Relaxed crystal structures

La2FeO5 (P21/m), relaxed in r2SCAN+U:
{"group": "P2_1/m", "cell": {"a": 6.286, "b": 3.89, "c": 11.317, "beta": 118.58}, "sites": [["La", "2e", 0.2474, 0.25, 0.8456], ["La", "2e", 0.2241, 0.25, 0.4742], ["Fe", "2e", 0.3435, 0.25, 0.2144], ["O", "2e", 1.0378, 0.25, 0.6142], ["O", "2e", 0.0378, 0.25, 0.1992], ["O", "2e", 0.4861, 0.25, 0.0998], ["O", "2e", 0.5338, 0.25, 0.4045], ["O", "2e", 0.6158, 0.25, 0.7831]]}

LaFeO4 (I41/amd), relaxed in r2SCAN:
{"group": "I4_1/amd", "origin": 2, "cell": {"a": 7.377, "c": 6.601}, "sites": [["La", "4a", 0, 0.75, 0.125], ["Fe", "4b", 0, 0.25, 0.375], ["O", "16h", 0, 0.4202, 0.2005]]}
